Relaxed point defects in Ba2AlTaO6 (R-3m)

Each is one defect in a periodic cell, named by the atoms that it adds and removes. Nearby atoms may have rearranged, and its site needn't be the most stable one. Unless it was free, the lattice is the bulk crystal's, which may come from another functional.

One interstitial Cu atom (Al6Ba12CuO36Ta6, charge +1), loosely relaxed in r2SCAN:
61
Lattice="-8.6093 -4.9706 0 -8.6093 4.9706 0 -2.8698 -1.6569 -9.4018" pbc="T T T"
Ta -8.609 -1.622 -9.401
Ta -2.893 -1.668 -9.284
Ba -8.592 -4.957 -8.388
O -15.785 -2.478 -8.289
O -12.9 -2.491 -8.269
O -10.041 -2.487 -8.288
O -7.162 -2.488 -8.313
O -14.346 0.015 -8.313
O -8.609 0.019 -8.27
O -11.474 -4.96 -8.249
O -4.311 -2.488 -8.222
O -10.034 2.487 -8.249
Ba -11.477 -0.008 -7.972
Ba -5.746 0.007 -7.973
Al -11.467 -3.302 -7.353
Al -5.761 -3.324 -7.385
Al -8.595 1.665 -7.354
O -7.004 -4.041 -6.067
O -10.221 -4.025 -6.02
O -17.208 -1.867 -6.02
O -11.478 -1.804 -5.96
O -5.748 -1.801 -5.972
O -13.046 0.895 -5.972
O -7.302 0.906 -5.961
O -12.788 -4.063 -5.949
O -9.915 0.901 -5.948
Cu -8.619 -4.976 -5.78
Ba -14.34 -1.662 -5.786
Ba -8.61 -1.643 -5.787
Ba -2.868 -1.653 -5.738
Ta -11.512 -3.291 -4.656
Ta -5.721 -3.302 -4.709
Ta -8.606 1.618 -4.656
Ba -11.488 -0.012 -3.596
Ba -5.755 -0.002 -3.598
O -4.423 -2.553 -3.455
O -10.171 -2.574 -3.402
O -7.054 -2.577 -3.436
O -12.806 -2.546 -3.42
O -8.609 0.125 -3.421
O -14.369 0.151 -3.437
O -2.869 0.151 -3.408
O -9.913 2.412 -3.408
O -7.315 2.421 -3.402
Ba -8.618 -4.974 -3.19
Al -5.751 -3.319 -2.093
Al -11.469 -3.318 -1.993
Al -8.608 1.67 -1.993
Ba -14.333 -1.662 -1.385
Ba -2.88 -1.66 -1.388
Ba -8.608 -1.639 -1.384
O -5.738 -1.659 -1.169
O -12.917 0.833 -1.169
O -10.064 -4.141 -1.062
O -7.168 -4.138 -1.105
O -11.473 -1.668 -1.124
O -10.031 0.821 -1.135
O -7.181 0.842 -1.123
O -4.307 0.847 -1.135
O -8.619 3.298 -1.062
Ta -11.45 -0.015 -0.001

One interstitial Cu atom (Al6Ba12CuO36Ta6, charge +3), loosely relaxed in r2SCAN:
61
Lattice="-8.6093 -4.9706 0 -8.6093 4.9706 0 -2.8698 -1.6569 -9.4018" pbc="T T T"
Ba -8.212 -4.741 -8.359
O -12.82 -2.538 -8.301
O -9.939 -2.455 -8.282
O -15.704 -2.409 -8.283
O -7.063 -2.413 -8.313
O -14.231 0.061 -8.315
O -8.609 0.11 -8.302
O -11.309 -4.98 -8.158
O -4.195 -2.421 -8.24
O -9.967 2.637 -8.158
Ba -11.448 0.018 -7.957
Ba -5.707 0.017 -7.958
Al -11.356 -3.238 -7.404
Al -5.598 -3.232 -7.39
Al -8.481 1.727 -7.405
Cu -10.111 -5.838 -7.002
O -10.187 -4.25 -6.062
O -17.384 -1.728 -6.061
O -11.395 -1.962 -6.021
O -5.825 -1.884 -5.976
O -13.154 0.867 -5.978
O -7.397 1.054 -6.024
O -12.851 -4.208 -5.879
O -7.233 -4.177 -5.927
O -10.073 0.914 -5.876
Ba -14.389 -1.682 -5.816
Ba -8.65 -1.681 -5.817
Ba -3.227 -1.864 -5.309
Ta -11.628 -3.381 -4.661
Ta -14.576 1.524 -4.722
Ta -8.743 1.559 -4.661
Ba -11.563 -0.069 -3.585
Ba -17.291 -0.043 -3.614
Ba -5.839 -0.039 -3.585
O -12.887 -2.546 -3.532
O -8.645 0.048 -3.536
O -10.242 -2.625 -3.423
O -7.133 -2.591 -3.429
O -14.419 0.083 -3.433
O -2.89 0.123 -3.366
O -13.167 2.337 -3.394
O -9.947 2.403 -3.365
O -7.395 2.381 -3.423
Al -5.718 -3.3 -2.077
Al -11.404 -3.306 -2.002
Al -8.565 1.719 -2.001
Ba -2.89 -1.668 -1.384
Ba -14.297 -1.635 -1.429
Ba -8.564 -1.624 -1.428
O -11.433 -1.645 -1.159
O -5.707 -1.604 -1.163
O -12.853 0.83 -1.163
O -7.142 0.862 -1.159
O -9.997 -4.091 -1.07
O -7.131 -4.118 -1.105
O -9.954 0.837 -1.14
O -4.252 0.902 -1.139
O -8.542 3.329 -1.07
Ta -8.606 -4.969 -0.082
Ta -11.372 -0.003 -0.036
Ta -5.689 0.094 -0.035

One interstitial Cu atom (Al6Ba12CuO36Ta6, charge -1), loosely relaxed in r2SCAN:
61
Lattice="-8.6093 -4.9706 0 -8.6093 4.9706 0 -2.8698 -1.6569 -9.4018" pbc="T T T"
Ta -11.475 3.314 -9.265
O -15.794 -2.63 -8.471
O -10.174 -2.423 -8.469
O -7.222 -2.511 -8.263
O -14.395 -0.029 -8.263
O -11.499 -4.965 -8.243
O -12.974 -2.551 -8.221
O -4.348 -2.51 -8.206
Ba -17.168 0.028 -8.227
O -8.696 -0.019 -8.221
O -10.049 2.464 -8.242
Ba -11.507 -0.005 -7.969
Ba -5.757 -0.023 -7.969
Al -11.461 -3.26 -7.382
Al -8.55 1.646 -7.383
Al -14.431 1.609 -7.342
O -10.022 -3.813 -6.322
O -16.922 -1.803 -6.322
O -7.149 -4.128 -5.967
O -11.481 -1.876 -5.985
O -5.87 -1.868 -5.954
O -13.163 0.821 -5.958
O -7.365 0.936 -5.988
O -12.679 -4.207 -5.917
O -9.986 1.063 -5.912
Ba -3.217 -1.857 -5.709
Ba -14.23 -1.76 -5.731
Ba -8.638 -1.501 -5.732
Cu -9.475 -5.471 -5.533
Ta -11.262 -3.546 -4.709
Ta -14.52 1.557 -4.679
Ta -8.703 1.959 -4.71
Ba -11.46 -0.087 -3.652
Ba -5.804 0.058 -3.652
O -10.025 -2.609 -3.54
O -13.107 2.371 -3.464
O -7.272 2.559 -3.538
O -12.667 -2.617 -3.441
O -7.08 -2.573 -3.371
O -14.376 0.121 -3.375
O -8.599 0.277 -3.442
O -2.929 0.151 -3.2
O -9.942 2.357 -3.199
Ba -17.181 0.019 -3.075
Al -11.546 -3.336 -2.023
Al -8.66 1.609 -2.024
Al -14.299 1.684 -2.045
Ba -14.337 -1.669 -1.41
Ba -8.613 -1.643 -1.409
Ba -11.491 3.306 -1.344
O -11.4 -1.645 -1.221
O -5.697 -1.627 -1.172
O -12.866 0.848 -1.172
O -7.124 0.889 -1.221
O -10.068 -4.114 -1.03
O -9.965 0.773 -1.014
O -15.706 0.871 -1.016
O -4.313 0.922 -1.014
O -8.595 3.277 -1.029
Ta -11.467 -0.047 -0.012
Ta -5.774 0.032 -0.01

One interstitial Cu atom (Al6Ba12CuO36Ta6, atomic moments summing to 0.7 μB), loosely relaxed in r2SCAN:
61
Lattice="-8.6093 -4.9706 0 -8.6093 4.9706 0 -2.8698 -1.6569 -9.4018" pbc="T T T"
Ta -14.312 -1.641 -9.386
Ta -11.463 3.299 -9.31
O -7.043 -2.438 -8.44
O -10.008 2.401 -8.373
Ba -8.617 -4.934 -8.254
O -15.742 -2.479 -8.283
O -12.832 -2.495 -8.268
O -9.96 -2.513 -8.251
O -14.283 0.024 -8.297
O -8.532 0.002 -8.253
O -11.407 -4.976 -8.223
O -12.848 2.47 -8.195
Ba -11.434 -0.011 -7.977
Ba -5.699 0.012 -7.978
Al -5.724 -3.277 -7.404
Al -8.592 1.654 -7.378
Al -11.388 -3.322 -7.344
O -7.119 -3.809 -6.265
O -17.447 -1.833 -6.221
O -12.657 -4.105 -5.964
O -11.349 -1.859 -5.97
O -5.681 -1.83 -5.974
O -9.83 0.885 -5.972
O -10.028 -4.114 -5.924
O -13.102 0.791 -5.944
O -7.218 1.056 -5.945
Ba -14.032 -1.805 -5.773
Ba -8.559 -1.555 -5.757
Ba -11.52 3.261 -5.716
Cu -16.399 -0.437 -5.618
Ta -11.314 -3.386 -4.666
Ta -14.446 1.541 -4.718
Ta -8.546 1.815 -4.684
Ba -11.431 0.023 -3.617
Ba -5.715 -0.034 -3.639
O -12.705 -2.561 -3.47
O -7.119 -2.593 -3.492
O -4.498 -2.572 -3.463
O -9.933 2.518 -3.517
O -10.117 -2.566 -3.356
O -2.833 0.131 -3.38
O -8.61 0.236 -3.441
O -14.277 0.166 -3.293
O -7.281 2.378 -3.275
Ba -8.645 -4.934 -3.172
Al -14.291 1.655 -2.067
Al -11.484 -3.274 -2.004
Al -8.55 1.639 -2.002
Ba -14.302 -1.646 -1.386
Ba -8.579 -1.619 -1.378
Ba -11.469 3.303 -1.41
O -5.735 -1.646 -1.18
O -10.019 0.838 -1.159
O -4.333 0.884 -1.192
O -7.156 -4.105 -1.095
O -11.461 -1.638 -1.127
O -7.189 0.827 -1.054
O -12.878 0.88 -1.095
O -8.653 3.301 -1.092
O -10.095 -4.108 -1.012
Ta -5.689 0.028 -0.009

One interstitial Cu atom (Al6Ba12CuO36Ta6, charge +2, atomic moments summing to 0.9 μB), loosely relaxed in r2SCAN:
61
Lattice="-8.6093 -4.9706 0 -8.6093 4.9706 0 -2.8698 -1.6569 -9.4018" pbc="T T T"
Ta -14.323 -1.67 -9.399
Ta -8.609 -1.628 -9.399
Ta -2.889 -1.667 -9.274
Ba -17.201 0.008 -8.488
O -15.797 -2.452 -8.281
O -12.903 -2.489 -8.262
O -10.023 -2.512 -8.283
O -7.164 -2.496 -8.322
O -14.349 0.015 -8.32
O -8.608 0.012 -8.263
O -11.459 -4.962 -8.24
O -4.302 -2.483 -8.207
O -10.025 2.504 -8.24
Ba -11.47 -0.013 -7.979
Ba -5.748 0.016 -7.979
Al -11.462 -3.31 -7.352
Al -5.756 -3.322 -7.4
Al -8.598 1.67 -7.353
O -15.626 0.912 -6.09
O -12.753 -4.081 -5.958
O -10.172 -4.114 -5.975
O -11.405 -1.87 -5.984
O -17.253 -1.761 -5.963
O -5.801 -1.83 -5.996
O -13.08 0.868 -5.991
O -9.907 0.953 -5.964
O -7.324 1.001 -5.985
Cu -8.558 -4.922 -5.846
Ba -14.311 -1.693 -5.787
Ba -8.622 -1.597 -5.784
Ba -2.884 -1.665 -5.744
Ta -14.293 1.685 -4.69
Ta -11.526 -3.309 -4.618
Ta -8.625 1.627 -4.619
Ba -11.483 -0.014 -3.561
Ba -5.756 0.003 -3.561
O -7.054 -2.586 -3.456
O -12.831 -2.535 -3.461
O -4.405 -2.542 -3.482
O -8.612 0.103 -3.465
O -14.377 0.152 -3.457
O -10.185 -2.581 -3.381
O -2.869 0.14 -3.395
O -9.922 2.417 -3.391
O -7.326 2.415 -3.381
Ba -8.627 -4.981 -3.155
Al -5.772 -3.33 -2.092
Al -11.452 -3.326 -1.958
Al -8.608 1.685 -1.959
Ba -14.333 -1.659 -1.374
Ba -2.899 -1.673 -1.374
Ba -8.603 -1.641 -1.376
O -5.744 -1.657 -1.199
O -12.917 0.826 -1.199
O -7.178 -4.143 -1.123
O -11.481 -1.672 -1.119
O -10.028 0.811 -1.138
O -7.189 0.835 -1.121
O -4.311 0.852 -1.138
O -10.063 -4.147 -1.048
O -8.623 3.3 -1.047
